Relaxed crystal structures

CsGaTe2 (I4/mcm), relaxed in r2SCAN:
{"group": "I4/mcm", "cell": {"a": 9.182, "c": 7.204}, "sites": [["Cs", "4a", 0, 0, 0.25], ["Ga", "4b", 0, 0.5, 0.25], ["Te", "8h", 0.1516, 0.6516, 0]]}

InGa2Al3As6 (C222), relaxed in r2SCAN:
{"group": "C222", "cell": {"a": 5.75, "b": 17.245, "c": 5.732}, "sites": [["In", "2a", 0, 0, 0], ["Ga", "4g", 0, 0.3321, 0], ["Al", "2c", 0.5, 0, 0.5], ["Al", "4h", 0, 0.1692, 0.5], ["As", "8l", 0.261, 0.0877, 0.263], ["As", "4k", 0.25, 0.25, 0.7537]]}

InGa2Al3As6 (P31m), relaxed in r2SCAN:
{"group": "P31m", "cell": {"a": 7.016, "c": 6.662}, "sites": [["In", "1a", 0, 0, 0], ["Ga", "2b", "1/3", "2/3", -0.0005], ["Al", "3c", 0.3382, 0, 0.4975], ["As", "1a", 0, 0, 0.3957], ["As", "2b", "1/3", "2/3", 0.3701], ["As", "3c", 0.3521, 0, 0.8676]]}

In3Ga4Al5As12 (I-4), relaxed in r2SCAN:
{"group": "I-4", "cell": {"a": 5.779, "c": 34.642}, "sites": [["In", "2a", 0, 0, 0], ["In", "4e", 0, 0, 0.3335], ["Ga", "2b", 0, 0, 0.5], ["Al", "4e", 0, 0, 0.1667], ["Al", "2c", 0, 0.5, 0.25], ["Ga", "2d", 0, 0.5, 0.75], ["Al", "4f", 0, 0.5, 0.0832], ["Ga", "4f", 0, 0.5, 0.5832], ["As", "8g", 0.2625, 0.2627, 0.0433], ["As", "8g", 0.2628, 0.2635, 0.3768], ["As", "8g", 0.2631, 0.2624, 0.71]]}
